Relaxed structures: R-3m KDyS2(10-14) on P3221 SiO2(10-10)

3 cells of KDyS2(10-14) on 4 of SiO2(10-10), with [12-3-1] along [1-210]; the film is strained by +3.0% and −2.0% in the plane and −0.1% along its normal. The learned potential PET-MAD placed the film on the substrate, for up to three pairs of terminations. DFT then relaxed up to 6 Å on each side of the interface, with the rest of the substrate held and the rest of the film rigid, and the same atoms of each slab alone.

The interface (21 Dy, 21 K, 120 O, 42 S and 60 Si atoms), relaxed in r2SCAN+rVV10:
264
Lattice="-9.748 0 0 -4.874 -10.7655 0 0 0 56" pbc="T T F"
O -10.149 -6.26 7.316
O -5.275 -6.26 7.316
O -5.275 -0.878 7.316
O -0.401 -0.878 7.316
Si -9.779 -7.012 8.568
Si -4.905 -7.012 8.568
Si -9.779 -1.629 8.568
Si -4.905 -1.629 8.568
O -10.487 -8.347 9.11
O -5.613 -8.347 9.11
O -10.487 -2.964 9.11
O -5.613 -2.964 9.11
O -8.673 -6.57 9.664
O -3.799 -6.57 9.664
O -8.673 -1.187 9.664
O -3.799 -1.187 9.664
O -12.494 -9.588 10.254
O -7.62 -9.588 10.254
O -7.62 -4.205 10.254
O -2.746 -4.205 10.254
Si -11.027 -8.972 10.499
Si -6.153 -8.972 10.499
Si -11.027 -3.589 10.499
Si -6.153 -3.589 10.499
Si -8.588 -5.385 10.775
Si -3.714 -5.385 10.775
Si -8.588 -0.003 10.775
Si -3.714 -0.003 10.775
O -10.067 -10.167 11.006
O -5.193 -10.167 11.006
O -10.067 -4.784 11.006
O -5.193 -4.784 11.006
O -11.06 -7.793 11.602
O -6.186 -7.793 11.602
O -6.186 -2.411 11.602
O -1.312 -2.411 11.602
O -8.052 -6.005 12.159
O -3.178 -6.005 12.159
O -8.052 -0.623 12.159
O -3.178 -0.623 12.159
Si -12.003 -7.187 12.762
Si -7.129 -7.187 12.762
Si -7.129 -1.804 12.762
Si -2.255 -1.804 12.762
O -12.946 -8.37 13.326
O -8.072 -8.37 13.326
O -8.072 -2.987 13.326
O -3.198 -2.987 13.326
O -11.078 -6.573 13.927
O -6.204 -6.573 13.927
O -6.204 -1.19 13.927
O -1.33 -1.19 13.927
O -10.093 -9.575 14.495
O -5.219 -9.575 14.495
O -10.093 -4.193 14.495
O -5.219 -4.193 14.495
Si -13.49 -8.971 14.721
Si -8.616 -8.971 14.721
Si -8.616 -3.588 14.721
Si -3.742 -3.588 14.721
Si -11.053 -5.383 15.021
Si -6.179 -5.383 15.021
Si -6.179 0 15.021
Si -1.305 0 15.021
O -12.53 -10.161 15.247
O -7.656 -10.161 15.247
O -7.656 -4.779 15.247
O -2.782 -4.779 15.247
O -8.641 -7.781 15.815
O -3.767 -7.781 15.815
O -8.641 -2.398 15.815
O -3.767 -2.398 15.815
O -10.51 -5.987 16.413
O -5.636 -5.987 16.413
O -5.636 -0.604 16.413
O -0.762 -0.604 16.413
Si -9.575 -7.177 16.982
Si -4.701 -7.177 16.982
Si -9.575 -1.794 16.982
Si -4.701 -1.794 16.982
O -10.51 -8.367 17.55
O -5.636 -8.367 17.55
O -10.51 -2.984 17.55
O -5.636 -2.984 17.55
O -8.641 -6.573 18.148
O -3.767 -6.573 18.148
O -8.641 -1.19 18.148
O -3.767 -1.19 18.148
O -12.53 -9.575 18.716
O -7.656 -9.575 18.716
O -7.656 -4.193 18.716
O -2.782 -4.193 18.716
Si -11.053 -8.971 18.942
Si -6.179 -8.971 18.942
Si -11.053 -3.588 18.942
Si -6.179 -3.588 18.942
Si -8.616 -5.383 19.242
Si -3.742 -5.383 19.242
Si -8.616 0 19.242
Si -3.742 0 19.242
O -10.093 -10.161 19.468
O -5.219 -10.161 19.468
O -10.093 -4.779 19.468
O -5.219 -4.779 19.468
O -11.078 -7.781 20.036
O -6.204 -7.781 20.036
O -6.204 -2.398 20.036
O -1.33 -2.398 20.036
O -8.073 -5.987 20.634
O -3.199 -5.987 20.634
O -8.073 -0.604 20.634
O -3.199 -0.604 20.634
Si -12.012 -7.177 21.203
Si -7.138 -7.177 21.203
Si -7.138 -1.794 21.203
Si -2.264 -1.794 21.203
O -12.947 -8.367 21.771
O -8.073 -8.367 21.771
O -8.073 -2.984 21.771
O -3.199 -2.984 21.771
O -11.078 -6.573 22.369
O -6.204 -6.573 22.369
O -6.204 -1.19 22.369
O -1.33 -1.19 22.369
O -10.093 -9.575 22.937
O -5.219 -9.575 22.937
O -10.093 -4.193 22.937
O -5.219 -4.193 22.937
Si -13.49 -8.971 23.163
Si -8.616 -8.971 23.163
Si -8.616 -3.588 23.163
Si -3.742 -3.588 23.163
Si -11.067 -5.367 23.435
Si -6.191 -5.357 23.432
Si -6.17 -0.033 23.491
Si -1.283 -0.041 23.503
O -12.506 -10.135 23.724
O -7.622 -10.138 23.716
O -7.677 -4.796 23.67
O -2.796 -4.786 23.678
O -8.71 -7.797 24.248
O -3.807 -7.762 24.203
O -8.578 -2.355 24.266
O -3.725 -2.363 24.255
O -10.515 -5.929 24.816
O -5.547 -5.817 24.812
O -5.728 -0.796 24.859
O -0.798 -0.795 24.877
Si -4.668 -7.035 25.335
Si -9.561 -7.069 25.393
Si -4.651 -1.858 25.506
Si -9.439 -1.818 25.561
O -5.82 -8.023 25.894
O -10.565 -8.081 26.16
O -5.079 -3.255 26.206
O -3.54 -6.535 26.344
O -8.44 -6.358 26.293
O -9.738 -3.26 26.279
O -4.003 -0.967 26.699
O -7.992 -9.368 26.807
O -8.888 -0.897 26.81
Si -6.625 -8.598 27.146
O -12.714 -9.398 27.187
O -11.245 -4.991 27.336
O -6.4 -5.025 27.446
Si -11.342 -8.598 27.473
Si -7.676 -5.931 27.636
Si -2.793 -5.883 27.604
Si -8.838 -10.457 27.681
Si -10.038 -3.99 27.714
Si -5.223 -3.909 27.722
Si -13.877 -10.364 27.794
O -5.59 -9.652 27.767
O -10.281 -9.715 28.088
O -7.131 -7.418 28.21
O -3.927 -4.909 28.249
O -11.87 -7.26 28.332
O -8.845 -5.048 28.43
O -10.33 -2.857 28.764
O -5.471 -2.813 28.793
S -3.021 -0.258 29.51
S -13.743 -10.443 29.932
K -6.032 -0.73 30.141
Dy -10.208 -2.039 30.654
Dy -7.215 -8.697 30.772
K -12.762 -7.296 30.823
S -6.184 -6.365 30.932
K -4.556 -3.779 30.863
Dy -8.711 -5.335 31.01
S -9.656 -7.951 31.058
S -7.845 -2.923 31.121
S -11.305 -4.526 31.178
S -7.136 -9.16 33.426
S -10.524 -1.801 33.533
K -13.666 -9.899 33.62
Dy -9.723 -8.038 33.778
S -8.794 -5.488 33.773
Dy -11.322 -4.44 33.816
K -5.651 -6.237 33.884
S -10.606 -10.637 33.989
S -12.272 -7.057 34.01
S -4.146 -3.404 34.023
K -7.292 -2.658 33.951
Dy -3.234 -0.878 34.007
S -9.717 -8.048 36.595
S -11.342 -4.46 36.595
S -3.219 -0.871 36.595
Dy -10.655 -10.632 36.769
K -6.592 -8.838 36.769
Dy -12.279 -7.043 36.769
K -8.217 -5.25 36.769
Dy -4.156 -3.454 36.769
K -9.842 -1.661 36.769
S -13.217 -9.629 36.944
S -5.094 -6.04 36.944
S -6.718 -2.452 36.944
S -10.667 -10.621 39.525
S -12.292 -7.032 39.525
S -4.168 -3.444 39.525
Dy -13.229 -9.616 39.699
K -9.167 -7.822 39.699
Dy -5.106 -6.027 39.699
K -10.792 -4.234 39.699
Dy -6.73 -2.439 39.699
K -2.668 -0.645 39.699
S -6.043 -8.613 39.874
S -7.668 -5.024 39.874
S -9.293 -1.436 39.874
S -13.241 -9.605 42.456
S -5.118 -6.016 42.456
S -6.743 -2.428 42.456
K -10.117 -10.395 42.629
Dy -6.055 -8.6 42.629
K -11.741 -6.807 42.629
Dy -7.68 -5.011 42.629
K -3.618 -3.218 42.629
Dy -9.305 -1.423 42.629
S -8.618 -7.597 42.804
S -10.242 -4.008 42.804
S -2.119 -0.42 42.804
S -6.077 -8.611 45.413
S -7.702 -5.022 45.413
S -9.326 -1.434 45.413
S -9.585 -10.182 45.638
K -12.736 -9.409 45.575
Dy -8.616 -7.589 45.58
S -11.209 -6.593 45.638
K -4.613 -5.821 45.575
Dy -10.241 -4 45.58
S -3.086 -3.005 45.638
K -6.238 -2.232 45.575
Dy -2.117 -0.412 45.58
Dy -9.714 -10.236 48.282
S -8.75 -7.645 48.327
Dy -11.339 -6.647 48.282
S -10.374 -4.056 48.327
Dy -3.216 -3.059 48.282
S -2.251 -0.468 48.327
K -5.568 -8.402 48.636
K -7.193 -4.814 48.636
K -8.817 -1.226 48.636
S -12.149 -9.17 48.652
S -4.025 -5.582 48.652
S -5.65 -1.993 48.652

The strained slab of R-3m KDyS2(10-14) alone (21 Dy, 21 K and 42 S atoms), relaxed in r2SCAN+rVV10:
84
Lattice="-9.748 0 0 -4.874 -10.7655 0 0 0 32" pbc="T T F"
S -4.581 -10.041 7.062
K -12.768 -7.213 7.05
S -6.205 -6.452 7.063
K -4.648 -3.626 7.052
S -7.83 -2.863 7.063
K -6.276 -0.037 7.053
Dy -7.013 -8.976 7.444
S -9.594 -7.975 7.381
Dy -8.637 -5.388 7.444
S -11.218 -4.387 7.381
Dy -10.263 -1.799 7.444
S -3.095 -0.798 7.381
K -13.727 -9.802 10.138
S -7.142 -9.03 10.067
Dy -9.732 -8.034 10.13
K -5.606 -6.213 10.139
S -8.766 -5.441 10.067
Dy -11.356 -4.445 10.13
K -7.23 -2.623 10.139
S -10.391 -1.853 10.067
Dy -3.233 -0.857 10.13
S -10.637 -10.599 10.291
S -12.262 -7.01 10.291
S -4.138 -3.422 10.291
S -9.722 -8.024 12.898
S -11.347 -4.436 12.898
S -3.223 -0.847 12.898
Dy -10.659 -10.608 13.072
K -6.597 -8.815 13.072
Dy -12.284 -7.019 13.072
K -8.222 -5.226 13.072
Dy -4.161 -3.431 13.072
K -9.846 -1.638 13.072
S -13.222 -9.605 13.247
S -5.098 -6.016 13.247
S -6.723 -2.428 13.247
S -10.672 -10.597 15.828
S -12.296 -7.008 15.828
S -4.173 -3.42 15.828
Dy -13.234 -9.592 16.002
K -9.171 -7.799 16.002
Dy -5.11 -6.003 16.002
K -10.796 -4.21 16.002
Dy -6.735 -2.415 16.002
K -2.673 -0.622 16.002
S -6.048 -8.589 16.177
S -7.673 -5.001 16.177
S -9.297 -1.412 16.177
S -13.246 -9.581 18.759
S -5.123 -5.993 18.759
S -6.747 -2.404 18.759
K -10.121 -10.371 18.933
Dy -6.06 -8.576 18.933
K -11.746 -6.783 18.933
Dy -7.685 -4.987 18.933
K -3.623 -3.194 18.933
Dy -9.309 -1.399 18.933
S -8.623 -7.573 19.107
S -10.247 -3.985 19.107
S -2.124 -0.396 19.107
S -6.082 -8.587 21.716
S -7.707 -4.999 21.716
S -9.331 -1.41 21.716
S -9.589 -10.158 21.941
K -12.741 -9.385 21.878
Dy -8.621 -7.565 21.883
S -11.214 -6.57 21.941
K -4.618 -5.797 21.878
Dy -10.245 -3.976 21.883
S -3.091 -2.981 21.941
K -6.243 -2.208 21.878
Dy -2.122 -0.388 21.883
Dy -9.719 -10.212 24.585
S -8.755 -7.621 24.63
Dy -11.344 -6.623 24.585
S -10.379 -4.032 24.63
Dy -3.221 -3.035 24.585
S -2.256 -0.444 24.63
K -5.573 -8.379 24.939
K -7.197 -4.79 24.939
K -8.822 -1.202 24.939
S -12.153 -9.146 24.955
S -4.03 -5.558 24.955
S -5.655 -1.969 24.955

The interface (21 Dy, 21 K, 120 O, 42 S and 60 Si atoms), relaxed in r2SCAN+rVV10:
264
Lattice="-9.748 0 0 -4.874 -10.7655 0 0 0 53.76" pbc="T T F"
O -8.764 -6.82 6.616
O -3.89 -6.82 6.616
O -8.764 -1.437 6.616
O -3.89 -1.437 6.616
O -11.87 -10.005 6.855
O -6.995 -10.005 6.855
O -6.995 -4.622 6.855
O -2.122 -4.622 6.855
Si -8.28 -5.601 7.405
Si -3.406 -5.601 7.405
Si -8.28 -0.218 7.405
Si -3.406 -0.218 7.405
Si -10.784 -9.182 7.623
Si -5.91 -9.182 7.623
Si -10.784 -3.799 7.623
Si -5.91 -3.799 7.623
O -9.342 -9.734 7.712
O -4.468 -9.734 7.712
O -9.342 -4.351 7.712
O -4.468 -4.351 7.712
O -11.064 -7.964 8.568
O -6.19 -7.964 8.568
O -6.19 -2.581 8.568
O -1.316 -2.581 8.568
O -7.778 -5.902 8.97
O -2.904 -5.902 8.97
O -7.778 -0.52 8.97
O -2.904 -0.52 8.97
Si -11.986 -7.179 9.665
Si -7.112 -7.179 9.665
Si -7.112 -1.796 9.665
Si -2.238 -1.796 9.665
O -12.996 -8.296 10.24
O -8.122 -8.296 10.24
O -8.122 -2.913 10.24
O -3.248 -2.913 10.24
O -11.05 -6.605 10.851
O -6.176 -6.605 10.851
O -6.176 -1.223 10.851
O -1.302 -1.223 10.851
O -10.09 -9.585 11.374
O -5.216 -9.585 11.374
O -10.09 -4.202 11.374
O -5.216 -4.202 11.374
Si -13.493 -8.963 11.619
Si -8.619 -8.963 11.619
Si -8.619 -3.581 11.619
Si -3.745 -3.581 11.619
Si -11.053 -5.383 11.92
Si -6.179 -5.383 11.92
Si -6.179 0 11.92
Si -1.305 0 11.92
O -12.53 -10.161 12.146
O -7.656 -10.161 12.146
O -7.656 -4.779 12.146
O -2.782 -4.779 12.146
O -8.641 -7.781 12.714
O -3.767 -7.781 12.714
O -8.641 -2.398 12.714
O -3.767 -2.398 12.714
O -10.51 -5.987 13.312
O -5.636 -5.987 13.312
O -5.636 -0.604 13.312
O -0.762 -0.604 13.312
Si -9.575 -7.177 13.881
Si -4.701 -7.177 13.881
Si -9.575 -1.794 13.881
Si -4.701 -1.794 13.881
O -10.51 -8.367 14.449
O -5.636 -8.367 14.449
O -10.51 -2.984 14.449
O -5.636 -2.984 14.449
O -8.641 -6.573 15.047
O -3.767 -6.573 15.047
O -8.641 -1.19 15.047
O -3.767 -1.19 15.047
O -12.53 -9.575 15.615
O -7.656 -9.575 15.615
O -7.656 -4.193 15.615
O -2.782 -4.193 15.615
Si -11.053 -8.971 15.841
Si -6.179 -8.971 15.841
Si -11.053 -3.588 15.841
Si -6.179 -3.588 15.841
Si -8.616 -5.383 16.141
Si -3.742 -5.383 16.141
Si -8.616 0 16.141
Si -3.742 0 16.141
O -10.093 -10.161 16.367
O -5.219 -10.161 16.367
O -10.093 -4.779 16.367
O -5.219 -4.779 16.367
O -11.078 -7.781 16.935
O -6.204 -7.781 16.935
O -6.204 -2.398 16.935
O -1.33 -2.398 16.935
O -8.073 -5.987 17.533
O -3.199 -5.987 17.533
O -8.073 -0.604 17.533
O -3.199 -0.604 17.533
Si -12.012 -7.177 18.102
Si -7.138 -7.177 18.102
Si -7.138 -1.794 18.102
Si -2.264 -1.794 18.102
O -12.947 -8.367 18.67
O -8.073 -8.367 18.67
O -8.073 -2.984 18.67
O -3.199 -2.984 18.67
O -11.078 -6.573 19.268
O -6.204 -6.573 19.268
O -6.204 -1.19 19.268
O -1.33 -1.19 19.268
O -10.093 -9.575 19.836
O -5.219 -9.575 19.836
O -10.093 -4.193 19.836
O -5.219 -4.193 19.836
Si -13.49 -8.971 20.062
Si -8.616 -8.971 20.062
Si -8.616 -3.588 20.062
Si -3.742 -3.588 20.062
Si -11.053 -5.383 20.362
Si -6.179 -5.383 20.362
Si -6.179 0 20.362
Si -1.305 0 20.362
O -12.53 -10.161 20.588
O -7.656 -10.161 20.588
O -7.656 -4.779 20.588
O -2.782 -4.779 20.588
O -8.641 -7.781 21.156
O -3.767 -7.781 21.156
O -8.641 -2.398 21.156
O -3.767 -2.398 21.156
O -10.528 -6.024 21.754
O -5.611 -5.962 21.751
O -5.659 -0.616 21.758
O -0.767 -0.593 21.757
Si -9.557 -1.77 22.312
Si -4.702 -1.794 22.317
Si -9.465 -7.086 22.351
Si -4.643 -7.108 22.351
O -10.426 -3.002 22.87
O -5.628 -2.966 22.963
O -10.244 -8.315 23.09
O -5.579 -8.211 23.063
O -8.513 -6.339 23.411
O -8.589 -1.123 23.426
O -3.729 -1.135 23.41
O -3.673 -6.407 23.452
O -12.488 -9.47 23.841
O -7.601 -9.591 24.012
O -2.676 -4.031 24.143
Si -11.033 -8.963 24.3
Si -10.92 -3.46 24.341
Si -6.162 -8.912 24.399
Si -6.056 -3.49 24.436
Si -13.429 -10.664 24.472
O -7.526 -4.135 24.479
Si -3.599 -5.258 24.6
Si -3.627 -0.024 24.571
Si -8.567 -5.365 24.724
O -10.198 -10.389 24.786
O -5.141 -10.105 24.792
O -10.03 -4.7 24.864
O -5.062 -4.665 24.951
O -1.069 -2.131 25.254
O -11.147 -7.939 25.543
O -5.894 -2.235 25.457
O -6.358 -7.864 25.599
O -7.726 -0.404 25.763
O -3.216 -0.778 25.907
O -8.299 -6.244 26.04
O -3.047 -5.961 25.958
Si -6.163 -0.731 25.985
Si -12.44 -7.461 26.389
O -8.588 -8.939 26.574
Si -7.65 -7.653 26.624
Si -2.006 -1.721 26.55
O -13.435 -8.455 26.962
O -2.559 -3.067 27.172
O -5.617 -0.308 27.358
K -5.171 -4.389 27.957
S -1.163 -0.479 28.036
Dy -8.792 -10.165 28.476
S -7.201 -7.339 28.66
S -8.992 -3.768 28.996
K -7.429 -0.986 29.147
Dy -1.825 -2.98 29.255
S -10.831 -8.715 29.393
K -4.247 -8.283 29.362
S -2.577 -5.558 29.385
Dy -9.731 -6.244 29.452
S -4.34 -1.897 29.533
S -8.165 -9.91 31.764
S -9.754 -6.313 32.049
S -1.68 -2.782 32
Dy -10.675 -8.944 32.13
K -6.631 -7.088 32.104
K -8.209 -3.508 32.066
Dy -4.218 -1.704 32.137
K -5.093 -10.742 32.207
Dy -2.675 -5.346 32.187
S -13.288 -7.937 32.343
S -5.151 -4.328 32.337
S -6.816 -0.692 32.309
S -10.744 -8.919 34.9
S -2.621 -5.331 34.9
S -4.245 -1.742 34.9
K -7.619 -9.71 35.074
Dy -13.306 -7.914 35.074
K -9.244 -6.121 35.074
Dy -5.183 -4.326 35.074
K -10.868 -2.533 35.074
Dy -6.807 -0.737 35.074
S -14.244 -10.5 35.249
S -6.12 -6.911 35.249
S -7.745 -3.323 35.249
S -13.318 -7.903 37.83
S -5.195 -4.315 37.83
S -6.82 -0.726 37.83
Dy -14.256 -10.487 38.004
K -10.194 -8.694 38.004
Dy -6.132 -6.898 38.004
K -11.818 -5.105 38.004
Dy -7.757 -3.31 38.004
K -3.695 -1.517 38.004
S -7.07 -9.484 38.179
S -8.695 -5.896 38.179
S -10.319 -2.307 38.179
S -14.268 -10.476 40.761
S -6.145 -6.887 40.761
S -7.769 -3.299 40.761
Dy -7.082 -9.471 40.934
K -12.768 -7.678 40.934
Dy -8.707 -5.882 40.934
K -4.644 -4.089 40.934
Dy -10.331 -2.294 40.934
K -6.269 -0.501 40.934
S -9.645 -8.468 41.109
S -11.269 -4.88 41.109
S -3.146 -1.291 41.109
S -7.104 -9.482 43.718
S -8.729 -5.894 43.718
S -10.353 -2.305 43.718
K -13.763 -10.28 43.88
Dy -9.643 -8.46 43.885
S -12.236 -7.465 43.943
K -5.64 -6.692 43.88
Dy -11.268 -4.871 43.885
S -4.113 -3.876 43.943
K -7.265 -3.103 43.88
Dy -3.144 -1.283 43.885
S -5.737 -0.288 43.943
S -9.777 -8.516 46.632
Dy -12.366 -7.518 46.587
S -11.401 -4.927 46.632
Dy -4.242 -3.93 46.587
S -3.278 -1.339 46.632
Dy -5.867 -0.341 46.587
K -6.595 -9.274 46.941
K -8.219 -5.685 46.941
K -9.844 -2.097 46.941
S -13.175 -10.041 46.957
S -5.052 -6.453 46.957
S -6.677 -2.864 46.957
